Relaxed point defects in Sn2Ti3O8 (R-3m)

Each is one defect in a periodic cell, named by the atoms that it adds and removes. Nearby atoms may have rearranged, and its site needn't be the most stable one. Unless it was free, the lattice is the bulk crystal's, which may come from another functional.

One O vacancy (O47Sn12Ti18, charge +2), loosely relaxed in r2SCAN+rVV10:
77
Lattice="-2.9327 -8.4659 6.5519 -8.7981 1.6932 6.5519 -8.7981 -1.6932 -6.5519" pbc="T T T"
Sn -8.743 -1.72 -4.38
Sn -8.933 -4.924 -2.296
O -4.343 -0.853 -1.117
O -10.309 -5.933 -1.017
O -5.865 -3.365 -1.036
O -8.829 -3.275 -0.995
O -7.423 -0.862 -0.998
O -11.732 -3.353 -0.891
O -10.227 -0.881 -0.904
O -13.2 -0.789 -0.845
Ti -14.895 -0.1 -0.291
Ti -4.379 -2.452 -0.129
Ti -10.273 -7.61 -0.027
Ti -5.748 -4.992 0.026
Ti -7.313 -2.539 0.036
Ti -11.717 -5.064 0.059
Ti -10.237 -2.563 0.11
Ti -13.22 -2.536 0.14
Ti -8.796 -0.027 0.059
O -17.59 -1.743 0.923
O -2.905 -1.695 0.915
O -13.216 -9.301 0.994
O -10.122 -9.315 0.975
O -14.649 -6.874 1.049
O -8.717 -6.902 0.981
O -11.69 -6.805 1.017
O -7.25 -4.222 1.007
O -4.418 -4.17 0.999
O -5.825 -1.768 1.014
O -14.755 -1.642 0.962
O -16.203 -4.222 1.073
O -13.141 -4.195 1.126
O -10.302 -4.231 1.117
O -8.757 -1.714 1.085
O -11.716 -1.789 1.226
Sn -8.716 -5.154 2.235
Sn -11.775 0.011 2.209
Sn -5.789 -0.038 2.24
Sn -14.681 -5.148 2.272
Sn -8.869 -8.434 4.321
Sn -11.75 -3.483 4.307
Sn -5.841 -3.375 4.345
Sn -14.643 -8.489 4.41
O -16.072 -4.17 5.289
O -7.32 0.759 5.278
O -11.734 -1.62 5.391
O -10.359 0.804 5.387
O -17.55 -6.801 5.504
O -8.832 -6.713 5.548
O -5.844 -6.746 5.523
O -2.902 -6.689 5.485
O -13.265 -4.332 5.536
O -10.229 -4.324 5.526
O -7.391 -4.277 5.514
O -4.315 -4.243 5.549
O -8.774 -1.751 5.494
O -5.809 -1.617 5.557
O -14.729 -6.795 5.682
O -11.778 -6.795 5.653
Ti -16.161 -5.668 6.253
Ti -10.252 -0.852 6.428
Ti -5.817 -8.436 6.542
Ti -7.329 -5.934 6.539
Ti -4.399 -5.902 6.541
Ti -8.87 -3.451 6.496
Ti -10.276 -5.991 6.638
Ti -7.35 -0.999 6.596
Ti -13.22 -5.916 6.69
O -14.759 -5.028 7.506
O -10.21 -2.481 7.527
O -7.236 -7.606 7.562
O -8.792 -5.086 7.57
O -10.317 -7.593 7.685
O -11.759 -5.141 7.671
O -13.135 -7.595 7.756
Sn -11.691 -3.303 8.781
Sn -11.838 -6.693 10.753

One Ti vacancy (O48Sn12Ti17, charge -4), loosely relaxed in r2SCAN+rVV10:
77
Lattice="-2.9327 -8.4659 6.5519 -8.7981 1.6932 6.5519 -8.7981 -1.6932 -6.5519" pbc="T T T"
Sn -8.979 -1.834 -4.275
Sn -8.828 -5.249 -2.096
O -12.988 -1.071 -1.53
O -11.616 -3.46 -1.107
O -8.751 -3.37 -1.05
O -10.099 -0.864 -1.093
O -7.359 -0.911 -1.054
O -5.854 -3.433 -0.976
O -4.371 -0.894 -1.038
O -10.313 -6.028 -0.894
Ti -13.248 -2.327 -0.263
Ti -10.302 -2.55 -0.108
Ti -11.731 -5.079 0.001
Ti -7.333 -2.568 -0.007
Ti -8.737 0.001 0.017
Ti -13.16 -7.608 0.108
Ti -4.403 -2.593 0.066
Ti -10.216 -7.833 0.262
O -14.663 -1.682 0.724
O -17.585 -1.697 0.843
O -16.185 -4.136 0.919
O -13.15 -4.132 0.893
O -11.736 -1.711 0.867
O -14.711 -6.789 1.049
O -8.775 -1.702 0.987
O -2.921 -1.698 0.988
O -13.363 -9.294 1.091
O -11.847 -6.697 1.108
O -7.262 -4.189 1.092
O -4.42 -4.191 1.086
O -10.339 -4.133 1.06
O -5.859 -1.784 1.067
O -8.786 -6.849 1.262
O -10.474 -9.087 1.531
Sn -14.636 -4.909 2.092
Sn -8.836 -5.009 2.251
Sn -11.552 -0.176 2.297
Sn -5.876 0.013 2.251
Sn -8.788 -8.475 4.297
Sn -14.483 -8.321 4.271
Sn -5.823 -3.455 4.299
Sn -11.799 -3.412 4.348
O -7.51 0.689 5.014
O -5.877 -1.616 5.287
O -8.889 -1.726 5.423
O -10.421 0.848 5.436
O -8.804 -6.678 5.481
O -10.24 -4.271 5.463
O -7.398 -4.274 5.459
O -4.322 -4.332 5.491
O -11.773 -1.633 5.481
O -11.741 -6.765 5.561
O -5.887 -6.762 5.562
O -16.074 -4.326 5.632
O -13.277 -4.308 5.55
O -14.674 -6.765 5.706
O -2.927 -6.754 5.682
O -17.597 -6.781 5.829
Ti -7.275 -0.579 6.256
Ti -10.242 -0.829 6.43
Ti -5.926 -8.464 6.531
Ti -10.259 -5.87 6.484
Ti -8.72 -3.293 6.534
Ti -7.329 -5.896 6.555
Ti -14.739 -3.477 6.568
Ti -13.219 -5.941 6.67
Ti -16.183 -6.191 6.849
O -8.807 -5.03 7.525
O -10.185 -2.462 7.549
O -10.291 -7.57 7.585
O -7.305 -7.554 7.6
O -11.687 -5.136 7.619
O -13.039 -7.619 7.663
O -14.571 -5.042 7.679
O -15.949 -7.457 8.093
Sn -11.661 -3.358 8.753
Sn -11.907 -6.594 10.801

One interstitial O atom (O49Sn12Ti18, charge -2), loosely relaxed in r2SCAN+rVV10:
79
Lattice="-2.9327 -8.4659 6.5519 -8.7981 1.6932 6.5519 -8.7981 -1.6932 -6.5519" pbc="T T T"
Sn -8.833 -1.547 -4.216
Sn -8.696 -5.036 -2.544
O -8.783 -3.297 -1.24
O -10.213 -0.89 -1.172
O -7.375 -0.856 -1.209
O -5.823 -3.367 -1.138
O -13.3 -0.904 -1.051
O -4.312 -0.873 -1.091
O -10.422 -6.021 -0.994
O -11.778 -3.402 -1.02
O -14.751 -3.316 -0.64
O -16.107 -0.961 -0.62
Ti -7.342 -2.55 -0.227
Ti -10.278 -2.558 -0.099
Ti -10.275 -7.594 0.009
Ti -11.729 -5.105 -0.006
Ti -4.405 -2.538 -0.027
Ti -2.944 -0.014 0.014
Ti -13.223 -2.542 0.062
Ti -14.675 -0.011 0.09
O -8.759 -1.699 0.844
O -7.26 -4.187 0.861
O -5.9 -1.766 0.928
O -11.773 -6.796 1.042
O -8.746 -6.794 0.972
O -10.26 -4.179 0.959
O -4.49 -4.214 0.953
Ti -16.107 -2.514 0.96
O -11.603 -1.741 1
O -3.017 -1.691 1.016
O -13.305 -9.266 1.054
O -14.676 -6.888 1.06
O -10.161 -9.203 1.175
O -13.05 -4.203 1.162
O -14.348 -1.52 1.208
O -16.243 -4.436 1.264
O -17.844 -1.689 1.252
Sn -8.714 -5.023 2.114
Sn -5.948 -0.056 2.149
Sn -11.677 0.027 2.145
Sn -14.539 -5.184 2.333
O -15.971 -2.416 2.769
Sn -14.763 -8.516 4.283
Sn -8.71 -8.422 4.251
Sn -11.648 -3.338 4.289
Sn -5.938 -3.192 4.517
O -16.036 -4.269 5.33
O -11.719 -6.765 5.427
O -14.672 -6.705 5.394
O -13.22 -4.265 5.372
O -17.629 -6.805 5.543
O -2.938 -6.758 5.547
O -8.783 -6.688 5.461
O -10.181 -4.261 5.497
O -4.393 -4.252 5.542
O -11.707 -1.608 5.491
O -10.332 0.788 5.543
O -5.894 -6.783 5.55
O -7.418 -4.26 5.553
O -8.766 -1.679 5.776
Ti -11.74 -8.476 6.401
Ti -16.143 -5.923 6.447
Ti -13.197 -5.928 6.429
Ti -14.666 -3.384 6.365
Ti -10.258 -5.934 6.493
Ti -4.411 -5.946 6.541
Ti -7.344 -5.925 6.585
Ti -8.809 -3.365 6.607
Ti -10.255 -0.872 6.587
O -14.641 -5.047 7.417
O -13.12 -7.586 7.463
O -10.351 -7.619 7.492
O -11.76 -5.181 7.517
O -7.314 -7.609 7.593
O -16.106 -7.491 7.56
O -8.845 -5.158 7.57
O -10.275 -2.55 7.642
Sn -11.84 -3.446 8.745
Sn -11.58 -6.937 11.084

One interstitial O atom (O49Sn12Ti18, charge -1, atomic moments summing to 0.8 μB), loosely relaxed in r2SCAN+rVV10:
79
Lattice="-2.9327 -8.4659 6.5519 -8.7981 1.6932 6.5519 -8.7981 -1.6932 -6.5519" pbc="T T T"
Sn -8.856 -1.506 -4.235
Sn -8.655 -5.007 -2.346
O -8.797 -3.292 -1.226
O -7.388 -0.863 -1.188
O -10.323 -5.963 -1.132
O -5.84 -3.374 -1.117
O -10.228 -0.885 -1.138
O -4.316 -0.878 -1.112
O -11.793 -3.359 -1.016
O -13.308 -0.908 -0.982
O -14.765 -3.316 -0.634
O -16.116 -0.972 -0.619
Ti -7.328 -2.531 -0.173
Ti -10.251 -7.6 -0.064
Ti -11.721 -5.08 -0.067
Ti -10.298 -2.524 -0.051
Ti -4.396 -2.529 -0.055
Ti -2.933 -0.008 -0.021
Ti -13.249 -2.557 0.093
Ti -14.703 -0.03 0.115
O -11.723 -6.77 0.935
O -8.761 -6.791 0.939
O -10.263 -4.192 0.932
O -7.272 -4.192 0.88
Ti -16.153 -2.55 0.936
O -5.898 -1.763 0.932
O -8.768 -1.698 0.872
O -13.281 -9.244 0.997
O -14.645 -6.88 1.002
O -4.493 -4.207 0.959
O -3.015 -1.676 0.997
O -10.184 -9.164 1.134
O -13.028 -4.24 1.127
O -11.629 -1.751 1.052
O -17.842 -1.666 1.248
O -16.225 -4.456 1.252
O -14.444 -1.573 1.256
Sn -8.743 -5.042 2.123
Sn -5.911 -0.029 2.14
Sn -11.659 0.037 2.194
Sn -14.524 -5.218 2.316
O -16.097 -2.512 2.846
Sn -8.738 -8.43 4.246
Sn -14.785 -8.531 4.315
Sn -11.663 -3.356 4.288
Sn -5.955 -3.171 4.493
O -16.041 -4.281 5.341
O -11.724 -6.767 5.441
O -14.673 -6.72 5.427
O -8.789 -6.687 5.447
O -13.23 -4.267 5.395
O -17.598 -6.841 5.544
O -5.881 -6.779 5.502
O -2.914 -6.746 5.473
O -10.186 -4.251 5.511
O -7.427 -4.253 5.528
O -4.366 -4.234 5.471
O -11.7 -1.62 5.501
O -10.325 0.777 5.523
O -8.734 -1.658 5.82
Ti -11.738 -8.468 6.418
Ti -13.188 -5.924 6.449
Ti -14.65 -3.38 6.415
Ti -16.124 -5.963 6.498
Ti -10.249 -5.936 6.496
Ti -7.332 -5.92 6.547
Ti -4.397 -5.935 6.462
Ti -8.807 -3.373 6.607
Ti -10.257 -0.864 6.598
O -14.647 -5.053 7.443
O -13.118 -7.583 7.485
O -10.342 -7.615 7.498
O -11.752 -5.178 7.526
O -7.291 -7.598 7.558
O -16.126 -7.506 7.611
O -8.825 -5.162 7.556
O -10.257 -2.538 7.67
Sn -11.83 -3.442 8.754
Sn -11.572 -6.963 11.05

One interstitial Ti atom (O48Sn12Ti19, charge +4), loosely relaxed in r2SCAN+rVV10:
79
Lattice="-2.9327 -8.4659 6.5519 -8.7981 1.6932 6.5519 -8.7981 -1.6932 -6.5519" pbc="T T T"
Sn -8.887 -1.74 -4.264
Sn -8.8 -5.069 -2.175
O -4.355 -0.892 -1.097
O -10.302 -5.928 -0.931
O -11.723 -3.378 -0.905
O -8.819 -3.354 -0.892
O -5.924 -3.367 -0.941
O -13.228 -0.881 -0.936
O -10.249 -0.881 -0.893
O -7.413 -0.895 -0.924
Ti -13.187 -7.65 0.047
Ti -11.736 -5.136 -0.043
Ti -5.96 -5.091 0.016
Ti -16.147 -2.512 0.03
Ti -13.248 -2.511 -0.045
Ti -10.222 -2.514 0.015
Ti -4.431 -2.458 -0.042
Ti -10.276 -7.649 0.119
Ti -7.316 -2.516 0.139
Ti -14.692 0.013 0.128
Ti -8.771 0.007 0.131
O -4.264 -4.291 0.869
O -2.912 -1.68 0.928
O -13.276 -9.295 1.031
O -14.695 -6.842 1.009
O -16.251 -4.228 1.028
O -17.643 -1.803 1.048
O -10.233 -9.296 1.147
O -11.755 -6.77 1.061
O -8.79 -6.85 1.132
O -5.805 -1.769 1.112
O -14.678 -1.718 1.057
O -8.804 -1.693 1.119
O -13.113 -4.183 1.244
O -7.207 -4.208 1.154
O -10.399 -4.17 1.291
O -11.751 -1.831 1.288
Sn -14.811 -5.161 2.278
Sn -5.785 0.062 2.269
Sn -8.719 -5.129 2.364
Sn -11.726 0.108 2.366
Sn -11.786 -3.414 2.733
Sn -8.899 -8.535 4.29
Sn -5.799 -3.361 4.279
Sn -14.658 -8.476 4.368
O -8.812 -6.718 5.436
O -10.199 -4.295 5.371
O -7.376 -4.262 5.407
O -11.749 -1.604 5.393
O -10.303 0.831 5.432
O -5.826 -6.758 5.508
O -13.303 -4.29 5.453
O -4.323 -4.228 5.55
O -8.757 -1.662 5.507
O -17.618 -6.786 5.646
O -11.746 -6.832 5.597
O -14.682 -6.718 5.555
O -2.903 -6.668 5.557
O -16.091 -4.272 5.56
O -5.837 -1.648 5.564
O -7.251 0.821 5.571
Ti -11.738 -3.4 5.94
Ti -8.705 -3.39 6.443
Ti -10.232 -0.762 6.44
Ti -5.874 -8.446 6.498
Ti -10.198 -5.995 6.478
Ti -7.301 -5.927 6.493
Ti -13.255 -6.005 6.554
Ti -16.165 -5.945 6.654
O -11.711 -4.936 7.41
O -10.364 -2.607 7.357
O -7.272 -7.58 7.516
O -8.775 -5.071 7.464
O -10.299 -7.524 7.647
O -14.657 -5.078 7.581
O -16.192 -7.58 7.683
O -13.112 -7.522 7.7
Sn -11.67 -3.368 8.92
Sn -11.633 -6.705 10.873

One interstitial Sn atom (O48Sn13Ti18, charge +4), loosely relaxed in r2SCAN+rVV10:
79
Lattice="-2.9327 -8.4659 6.5519 -8.7981 1.6932 6.5519 -8.7981 -1.6932 -6.5519" pbc="T T T"
Sn -8.734 -1.532 -4.282
O -10.439 -6.024 -1.303
O -8.76 -3.131 -1.249
O -11.743 -3.334 -1.07
O -13.242 -0.874 -1.064
O -10.175 -0.824 -1.094
O -7.33 -0.808 -1.056
O -5.798 -3.344 -1.004
O -4.318 -0.875 -0.975
Sn -8.775 -5.066 -0.774
Ti -10.323 -7.708 -0.164
Ti -11.839 -5.094 -0.167
Ti -10.277 -2.415 -0.108
Ti -7.27 -2.41 -0.093
Ti -13.158 -2.506 -0.014
Ti -4.397 -2.506 0.072
Ti -2.947 0.012 0.083
O -8.789 -6.642 0.753
O -10.146 -4.286 0.755
O -7.424 -4.291 0.796
O -11.714 -6.763 0.876
O -8.781 -1.677 0.945
O -13.219 -9.25 1.037
O -10.168 -9.211 0.992
O -14.611 -6.827 1.044
O -13.061 -4.202 0.988
O -11.691 -1.767 1.021
O -14.642 -1.684 0.976
O -4.492 -4.205 1.082
O -5.879 -1.784 1.088
O -2.904 -1.697 1.052
O -16.201 -4.147 1.219
O -17.559 -1.795 1.213
Sn -11.724 0.013 2.241
Sn -14.494 -5.102 2.27
Sn -8.817 -5.098 2.286
Sn -5.877 -0.014 2.314
Sn -17.537 -3.348 2.64
Sn -14.655 -8.471 4.235
Sn -8.695 -8.386 4.331
Sn -11.663 -3.372 4.301
Sn -5.933 -3.403 4.261
O -15.897 -4.332 5.299
O -14.599 -6.716 5.448
O -2.96 -6.734 5.412
O -4.382 -4.278 5.409
O -17.561 -6.813 5.478
O -13.181 -4.257 5.489
O -5.88 -1.653 5.511
O -7.3 0.809 5.517
O -5.907 -6.796 5.587
O -11.67 -6.743 5.573
O -8.771 -6.666 5.574
O -10.193 -4.225 5.582
O -7.38 -4.236 5.573
O -11.694 -1.659 5.586
O -8.793 -1.692 5.598
O -10.298 0.8 5.56
Ti -16.017 -5.999 6.418
Ti -7.259 -0.805 6.433
Ti -17.542 -8.447 6.546
Ti -4.422 -5.948 6.541
Ti -14.524 -3.384 6.484
Ti -8.778 -3.435 6.491
Ti -10.299 -0.809 6.48
Ti -11.71 -8.42 6.58
Ti -13.129 -5.918 6.583
Ti -10.229 -5.944 6.632
Ti -7.323 -5.942 6.652
O -14.641 -5.08 7.491
O -13.127 -7.581 7.587
O -10.313 -7.58 7.647
O -16.173 -7.549 7.569
O -11.726 -5.147 7.636
O -8.776 -5.051 7.615
O -7.248 -7.577 7.688
O -10.117 -2.455 7.808
Sn -11.809 -3.428 8.877
Sn -11.765 -6.826 10.809

One interstitial Sn atom (O48Sn13Ti18, charge +2), relaxed in r2SCAN+rVV10:
79
Lattice="-2.9327 -8.4659 6.5519 -8.7981 1.6932 6.5519 -8.7981 -1.6932 -6.5519" pbc="T T T"
Sn -8.844 -1.583 -4.358
Sn -8.917 -5.147 -2.068
O -13.259 -0.883 -1.152
O -10.383 -5.994 -0.978
O -11.7 -3.423 -1.026
O -8.802 -3.341 -1.008
O -10.188 -0.894 -1.028
O -7.39 -0.896 -0.99
O -4.331 -0.904 -1.003
O -5.855 -3.382 -0.949
Ti -13.134 -2.534 -0.126
Ti -10.24 -2.553 0.018
Ti -8.813 -0.002 0.026
Ti -2.945 -0.003 0.027
Ti -10.278 -7.638 0.073
Ti -11.756 -5.086 0.077
Ti -5.853 -5.071 0.065
Ti -7.323 -2.535 0.06
Ti -4.406 -2.535 0.061
O -14.703 -1.717 0.815
O -13.28 -9.262 1.049
O -10.199 -9.331 0.991
O -14.662 -6.873 1.038
O -11.762 -6.792 1.049
O -13.18 -4.168 0.992
O -11.784 -1.769 0.982
O -8.814 -1.703 1.041
O -8.813 -6.867 1.08
O -10.352 -4.201 1.082
O -7.276 -4.206 1.083
O -4.452 -4.206 1.089
O -16.11 -4.051 1.064
O -17.429 -1.77 1.076
O -5.859 -1.777 1.104
O -2.903 -1.691 1.055
Sn -14.602 -5.179 2.186
Sn -11.767 -0.014 2.205
Sn -8.807 -5.089 2.274
Sn -5.854 0.023 2.265
Sn -15.871 -2.402 2.524
Sn -5.85 -3.538 4.249
Sn -14.588 -8.425 4.301
Sn -8.8 -8.485 4.365
Sn -11.729 -3.378 4.368
O -5.845 -1.65 5.295
O -7.285 0.841 5.3
O -5.879 -6.789 5.538
O -17.616 -6.728 5.524
O -14.666 -6.684 5.52
O -8.809 -6.695 5.53
O -2.941 -6.699 5.515
O -16.095 -4.263 5.538
O -13.272 -4.261 5.543
O -4.335 -4.281 5.516
O -8.839 -1.711 5.474
O -11.73 -6.77 5.579
O -10.189 -4.238 5.564
O -7.379 -4.237 5.559
O -11.7 -1.626 5.584
O -10.293 0.805 5.572
Ti -7.309 -0.836 6.087
Ti -17.559 -8.415 6.431
Ti -4.402 -5.931 6.494
Ti -16.124 -5.897 6.555
Ti -13.199 -5.92 6.57
Ti -10.273 -5.943 6.612
Ti -7.346 -5.939 6.554
Ti -8.806 -3.405 6.57
Ti -10.278 -0.84 6.592
O -16.222 -7.629 7.532
O -13.152 -7.59 7.609
O -10.332 -7.574 7.633
O -7.268 -7.581 7.607
O -14.681 -5.09 7.587
O -11.728 -5.139 7.618
O -8.783 -5.062 7.587
O -10.119 -2.463 7.66
Sn -11.689 -3.377 8.808
Sn -11.859 -6.698 10.806

One interstitial Sn atom (O48Sn13Ti18, charge +3, atomic moments summing to 0.7 μB), loosely relaxed in r2SCAN+rVV10:
79
Lattice="-2.9327 -8.4659 6.5519 -8.7981 1.6932 6.5519 -8.7981 -1.6932 -6.5519" pbc="T T T"
Sn -8.88 -1.535 -4.375
Sn -8.797 -5.079 -1.877
O -10.368 -5.983 -1.082
O -13.259 -0.883 -1.062
O -11.712 -3.38 -1.004
O -8.797 -3.285 -0.984
O -10.199 -0.884 -0.962
O -4.352 -0.912 -1.032
O -5.874 -3.389 -0.912
O -7.397 -0.891 -0.931
Ti -13.14 -2.54 -0.072
Ti -10.273 -7.644 0.022
Ti -11.762 -5.079 0.022
Ti -4.399 -2.516 0.03
Ti -5.816 -5.056 0.147
Ti -10.259 -2.528 0.087
Ti -7.298 -2.512 0.143
Ti -8.812 0.003 0.078
O -14.761 -1.751 0.888
O -10.227 -9.307 0.98
O -13.275 -9.25 0.98
O -14.645 -6.876 0.974
O -8.837 -6.851 1.048
O -11.755 -6.787 0.968
O -13.176 -4.205 0.979
O -16.117 -4.091 1.021
O -17.471 -1.752 1.034
O -2.889 -1.678 1.002
O -10.352 -4.23 1.053
O -7.286 -4.211 1.119
O -4.432 -4.187 1.119
O -11.793 -1.789 1.058
O -5.835 -1.766 1.134
O -8.822 -1.708 1.098
Sn -14.58 -5.235 2.166
Sn -8.842 -5.111 2.287
Sn -11.76 -0.009 2.274
Sn -5.789 0.056 2.275
Sn -16.096 -2.529 2.392
Sn -5.852 -3.51 4.194
Sn -8.856 -8.492 4.364
Sn -14.599 -8.43 4.365
Sn -11.779 -3.423 4.362
O -5.824 -1.637 5.288
O -7.26 0.849 5.298
O -2.924 -6.693 5.45
O -4.323 -4.266 5.446
O -8.829 -1.707 5.423
O -17.584 -6.761 5.544
O -5.878 -6.785 5.469
O -8.826 -6.699 5.516
O -10.215 -4.252 5.546
O -7.385 -4.235 5.499
O -10.292 0.799 5.506
O -11.741 -6.78 5.623
O -14.66 -6.699 5.585
O -16.043 -4.285 5.562
O -13.273 -4.269 5.602
O -11.725 -1.643 5.554
Ti -7.296 -0.835 6.026
Ti -4.4 -5.925 6.404
Ti -5.868 -8.463 6.522
Ti -17.569 -8.417 6.481
Ti -7.345 -5.938 6.497
Ti -8.826 -3.421 6.496
Ti -10.292 -0.846 6.516
Ti -10.266 -5.956 6.636
Ti -16.104 -5.929 6.622
Ti -13.185 -5.92 6.632
O -16.242 -7.626 7.606
O -7.247 -7.574 7.554
O -14.683 -5.092 7.643
O -8.763 -5.053 7.552
O -10.093 -2.444 7.623
O -13.142 -7.585 7.68
O -10.312 -7.565 7.67
O -11.707 -5.133 7.655
Sn -11.632 -3.344 8.813
Sn -11.826 -6.708 10.753

O in place of one Ti atom (O49Sn12Ti17, charge -2), loosely relaxed in r2SCAN+rVV10:
78
Lattice="-2.9327 -8.4659 6.5519 -8.7981 1.6932 6.5519 -8.7981 -1.6932 -6.5519" pbc="T T T"
Sn -9.001 -1.654 -4.289
Sn -8.731 -5.037 -2.284
O -10.332 -5.917 -1.221
O -8.762 -3.295 -1.066
O -13.124 -0.976 -1.055
O -4.353 -0.882 -1.078
O -11.716 -3.381 -0.985
O -5.851 -3.378 -0.997
O -10.169 -0.888 -1.032
O -7.378 -0.877 -1.034
Ti -10.172 -7.568 -0.37
Ti -11.788 -5.068 0
Ti -10.269 -2.572 0.003
Ti -7.325 -2.547 0.001
Ti -13.202 -2.383 0.023
Ti -8.802 -0.009 0.003
Ti -4.397 -2.599 0.068
O -15.546 -0.182 0.268
Ti -16.002 -2.491 0.366
O -10.474 -9.314 0.851
O -8.857 -6.91 0.942
O -11.703 -6.835 0.854
O -13.298 -9.247 0.968
O -14.646 -6.837 0.987
O -10.281 -4.257 0.991
O -7.271 -4.21 1.041
O -8.768 -1.699 1.015
O -2.948 -1.652 1.006
O -13.062 -4.323 1.071
O -4.457 -4.186 1.064
O -11.641 -1.798 1.102
O -5.849 -1.752 1.056
O -16.234 -4.243 1.151
O -17.641 -1.745 1.176
O -14.53 -2.134 1.364
Sn -8.802 -5.186 2.154
Sn -14.612 -5.102 2.238
Sn -5.847 0.018 2.225
Sn -11.664 -0.036 2.278
Sn -14.668 -8.489 4.35
Sn -8.816 -8.46 4.32
Sn -11.724 -3.381 4.351
Sn -5.915 -3.241 4.379
O -2.981 -6.678 5.29
O -17.544 -6.603 5.349
O -16.046 -4.228 5.448
O -4.368 -4.247 5.438
O -5.917 -6.772 5.485
O -14.623 -6.739 5.53
O -8.807 -6.682 5.492
O -13.235 -4.272 5.521
O -10.207 -4.254 5.533
O -7.415 -4.219 5.508
O -11.711 -1.614 5.531
O -10.333 0.816 5.502
O -11.716 -6.775 5.561
O -8.787 -1.661 5.635
O -5.92 -1.552 5.627
O -7.372 0.83 5.623
Ti -5.939 -8.461 6.487
Ti -7.326 -5.881 6.531
Ti -4.375 -5.919 6.466
Ti -14.754 -3.459 6.48
Ti -10.241 -0.825 6.548
Ti -16.182 -6.196 6.617
Ti -13.22 -5.924 6.582
Ti -10.258 -5.93 6.572
Ti -8.819 -3.339 6.561
O -14.67 -5.083 7.538
O -13.089 -7.584 7.628
O -10.301 -7.578 7.609
O -7.281 -7.563 7.574
O -11.72 -5.159 7.626
O -8.788 -5.082 7.563
O -10.218 -2.485 7.624
O -16.056 -7.52 7.781
Sn -11.748 -3.379 8.78
Sn -11.783 -6.803 10.833

O in place of one Ti atom (O49Sn12Ti17, charge -4), loosely relaxed in r2SCAN+rVV10:
78
Lattice="-2.9327 -8.4659 6.5519 -8.7981 1.6932 6.5519 -8.7981 -1.6932 -6.5519" pbc="T T T"
Sn -9.071 -1.867 -4.231
Sn -8.844 -5.274 -2.07
O -13.006 -1.067 -1.452
O -11.627 -3.468 -1.071
O -10.106 -0.884 -1.086
O -7.358 -0.938 -1.09
O -4.38 -0.918 -1.092
O -5.866 -3.464 -0.994
O -8.759 -3.393 -1.039
O -10.323 -6.029 -0.85
O -11.691 -8.487 -0.827
Ti -13.249 -2.342 -0.206
Ti -10.298 -2.565 -0.073
Ti -11.737 -5.089 0.015
Ti -7.336 -2.59 -0.02
Ti -4.407 -2.612 0.024
Ti -8.728 -0.022 -0.021
Ti -13.176 -7.621 0.136
Ti -10.242 -7.872 0.314
O -14.676 -1.733 0.791
O -16.198 -4.161 0.915
O -13.152 -4.16 0.936
O -11.723 -1.722 0.903
O -2.93 -1.714 0.942
O -14.716 -6.816 1.035
O -5.856 -1.795 1.03
O -8.767 -1.712 0.979
O -13.4 -9.319 1.071
O -11.843 -6.725 1.113
O -7.259 -4.201 1.096
O -4.417 -4.205 1.064
O -10.333 -4.146 1.088
O -8.778 -6.892 1.228
O -10.621 -8.996 1.722
Sn -14.661 -4.937 2.101
Sn -5.863 -0.021 2.227
Sn -8.82 -5.044 2.255
Sn -11.452 -0.196 2.367
Sn -8.801 -8.487 4.225
Sn -14.504 -8.344 4.293
Sn -11.806 -3.454 4.338
Sn -5.799 -3.441 4.298
O -7.491 0.673 5.048
O -5.865 -1.626 5.327
O -8.802 -6.686 5.446
O -17.589 -6.502 5.413
O -7.387 -4.283 5.435
O -8.883 -1.739 5.411
O -10.42 0.834 5.406
O -5.869 -6.769 5.531
O -10.237 -4.29 5.453
O -4.316 -4.346 5.505
O -11.779 -1.66 5.456
O -11.743 -6.776 5.556
O -13.282 -4.35 5.554
O -16.07 -4.332 5.648
O -14.701 -6.816 5.756
Ti -7.275 -0.603 6.285
O -17.63 -7.528 6.442
Ti -10.243 -0.846 6.409
Ti -5.934 -8.48 6.474
Ti -10.247 -5.899 6.471
Ti -7.332 -5.921 6.502
Ti -8.724 -3.312 6.506
Ti -14.735 -3.499 6.567
Ti -13.203 -5.961 6.701
Ti -16.165 -6.245 6.897
O -8.808 -0.016 7.387
O -7.322 -7.581 7.547
O -8.794 -5.052 7.497
O -10.187 -2.478 7.523
O -10.264 -7.593 7.553
O -11.677 -5.154 7.616
O -12.993 -7.639 7.662
O -14.57 -5.069 7.681
O -15.808 -7.378 8.279
Sn -11.661 -3.361 8.738
Sn -11.872 -6.606 10.803
